Relaxed structures: P21/c Pb2O3(100) on R-3m SrCN2(01-12)

1 cell of Pb2O3(100) on 2 of SrCN2(01-12), with [010] along [01-1-1]; the film is strained by +1.0% and −2.2% in the plane and +0.8% along its normal. The learned potential PET-MAD placed the film on the substrate, for up to three pairs of terminations. DFT then relaxed up to 6 Å on each side of the interface, with the rest of the substrate held and the rest of the film rigid, and the same atoms of each slab alone.

The interface (12 C, 24 N, 48 O, 32 Pb and 12 Sr atoms), relaxed in r2SCAN+rVV10:
128
Lattice="0 5.533 0 -7.9044 0 0 0 0 60.48" pbc="T T F"
N -7.903 2.302 7.896
N -3.95 2.302 7.896
C -7.902 1.136 8.249
C -3.95 1.136 8.249
Sr -5.925 3.843 8.293
Sr -1.973 3.843 8.293
N -7.901 5.491 8.632
N -3.949 5.491 8.632
N -5.929 3.756 10.856
N -1.977 3.756 10.856
C -5.929 2.625 11.332
C -1.977 2.625 11.332
Sr -3.952 5.396 11.293
Sr 0.001 5.396 11.293
N -5.929 1.496 11.812
N -1.977 1.496 11.812
N -3.952 5.188 13.925
N 0 5.188 13.925
Sr -5.928 1.298 14.434
Sr -1.976 1.298 14.434
C -3.952 4.065 14.434
C 0 4.065 14.434
N -3.952 2.942 14.942
N 0 2.942 14.942
N -5.928 1.066 17.043
N -1.976 1.066 17.043
Sr -3.952 2.71 17.552
Sr 0 2.71 17.552
C -5.928 5.476 17.552
C -1.976 5.476 17.552
N -5.928 4.354 18.06
N -1.976 4.354 18.06
N -3.974 2.524 20.179
N -0.001 2.517 20.185
Sr -1.989 4.184 20.637
C -3.961 1.405 20.692
C -0.02 1.398 20.7
Sr -5.943 4.201 20.67
N -3.945 0.286 21.201
N -0.039 0.278 21.208
N -1.994 3.927 23.209
N -5.929 3.989 23.29
C -5.929 2.791 23.572
C -1.954 2.791 23.653
Sr -3.981 0.029 23.836
N -5.955 1.617 23.908
Sr -0.031 5.519 23.859
N -1.954 1.677 24.189
O -4.054 0.532 26.331
Pb -7.193 2.562 26.347
Pb -3.167 2.567 26.277
O -0.18 4.647 26.279
O -1.413 1.79 27.547
O -5.425 3.449 27.565
Pb -4.563 5.358 28.202
Pb -0.617 5.363 28.184
O -6.544 0.899 28.364
O -2.579 4.328 28.424
O -3.898 1.606 29.366
O -7.85 3.605 29.358
Pb -5.854 2.635 29.544
Pb -1.902 2.58 29.548
O -1.104 0.671 30.179
O -5.055 4.551 30.198
O -6.252 1.957 31.489
O -2.261 3.281 31.493
Pb -6.875 5.309 31.624
Pb -2.917 5.452 31.633
Pb -4.577 2.552 33.164
Pb -0.62 2.699 33.174
O -1.24 0.513 33.305
O -5.229 4.725 33.303
O -6.355 1.738 34.564
O -2.451 3.504 34.561
Pb -5.531 5.404 35.285
Pb -1.583 5.366 35.28
O -3.558 0.859 35.442
O -7.51 4.376 35.432
O -0.944 1.614 36.372
O -4.898 3.628 36.381
Pb -6.875 2.601 36.527
Pb -2.919 2.642 36.532
O -6.05 0.734 37.251
O -2.053 4.503 37.254
O -3.262 1.957 38.505
O -7.175 3.281 38.509
Pb -3.885 5.309 38.639
Pb -7.832 5.452 38.648
Pb -1.587 2.552 40.179
Pb -5.534 2.699 40.19
O -6.155 0.513 40.321
O -2.239 4.725 40.319
O -3.365 1.738 41.579
O -7.365 3.504 41.576
Pb -6.497 5.366 42.296
Pb -2.54 5.404 42.3
O -4.52 4.376 42.447
O -0.568 0.859 42.457
O -5.858 1.614 43.387
O -1.908 3.628 43.396
Pb -7.834 2.642 43.548
Pb -3.885 2.601 43.543
O -3.059 0.734 44.267
O -6.967 4.503 44.269
O -0.272 1.957 45.52
O -4.185 3.281 45.525
Pb -0.895 5.309 45.655
Pb -4.842 5.452 45.664
Pb -6.501 2.552 47.195
Pb -2.544 2.699 47.206
O -3.165 0.513 47.337
O -7.154 4.725 47.334
O -0.386 1.819 48.678
O -4.357 3.442 48.672
Pb -7.535 5.422 49.29
Pb -3.581 5.364 49.291
O -5.538 0.879 49.369
O -1.587 4.371 49.391
O -2.852 1.508 50.494
O -6.802 3.751 50.5
Pb -4.844 2.601 50.638
Pb -0.888 2.65 50.648
O -0.155 0.674 51.32
O -4.109 4.577 51.321
O -5.309 1.747 52.425
O -1.359 3.494 52.439
Pb -6.234 5.311 52.543
Pb -2.285 5.462 52.544

The strained slab of P21/c Pb2O3(100) alone (48 O and 32 Pb atoms), relaxed in r2SCAN+rVV10:
80
Lattice="0 5.533 0 -7.9044 0 0 0 0 40.32" pbc="T T F"
Pb -7.124 2.537 7.064
Pb -3.171 2.743 7.064
O -4.09 0.769 7.17
O -0.144 4.509 7.158
O -1.35 1.82 8.264
O -5.305 3.457 8.269
Pb -4.564 5.435 8.941
Pb -0.614 5.374 8.932
O -6.557 0.998 9.076
O -2.605 4.271 9.068
O -3.873 1.63 10.202
O -7.824 3.647 10.183
Pb -1.869 2.599 10.291
Pb -5.824 2.677 10.292
O -1.124 0.661 10.898
O -5.06 4.609 10.906
O -6.244 1.982 12.236
O -2.253 3.306 12.24
Pb -6.868 5.333 12.37
Pb -2.91 5.476 12.379
Pb -4.569 2.577 13.91
Pb -0.612 2.723 13.921
O -5.222 4.75 14.05
O -1.233 0.538 14.052
O -6.347 1.763 15.31
O -2.443 3.529 15.307
Pb -5.523 5.428 16.031
Pb -1.576 5.39 16.027
O -3.55 0.884 16.188
O -7.502 4.401 16.178
O -0.936 1.639 17.118
O -4.891 3.653 17.127
Pb -6.867 2.626 17.274
Pb -2.912 2.667 17.279
O -6.042 0.758 17.998
O -2.045 4.528 18
O -3.254 1.982 19.251
O -7.167 3.306 19.255
Pb -3.878 5.333 19.386
Pb -7.824 5.476 19.395
Pb -1.579 2.577 20.926
Pb -5.526 2.723 20.937
O -6.147 0.538 21.067
O -2.232 4.75 21.065
O -3.357 1.763 22.326
O -7.357 3.529 22.323
Pb -6.49 5.39 23.043
Pb -2.533 5.428 23.047
O -0.56 0.884 23.204
O -4.512 4.401 23.194
O -5.85 1.639 24.134
O -1.9 3.653 24.143
Pb -3.877 2.626 24.29
Pb -7.826 2.667 24.294
O -3.052 0.758 25.013
O -6.96 4.528 25.016
O -0.264 1.982 26.267
O -4.177 3.306 26.271
Pb -0.888 5.333 26.401
Pb -4.834 5.476 26.411
Pb -6.494 2.577 27.942
Pb -2.536 2.723 27.952
O -3.157 0.538 28.083
O -7.146 4.75 28.081
O -0.378 1.843 29.424
O -4.35 3.467 29.419
Pb -7.527 5.447 30.037
Pb -3.573 5.389 30.038
O -5.53 0.904 30.115
O -1.579 4.396 30.138
O -2.844 1.533 31.24
O -6.794 3.776 31.247
Pb -4.836 2.626 31.385
Pb -0.88 2.674 31.394
O -0.147 0.699 32.066
O -4.101 4.601 32.067
O -5.301 1.771 33.172
O -1.351 3.519 33.186
Pb -6.226 5.336 33.289
Pb -2.278 5.487 33.29
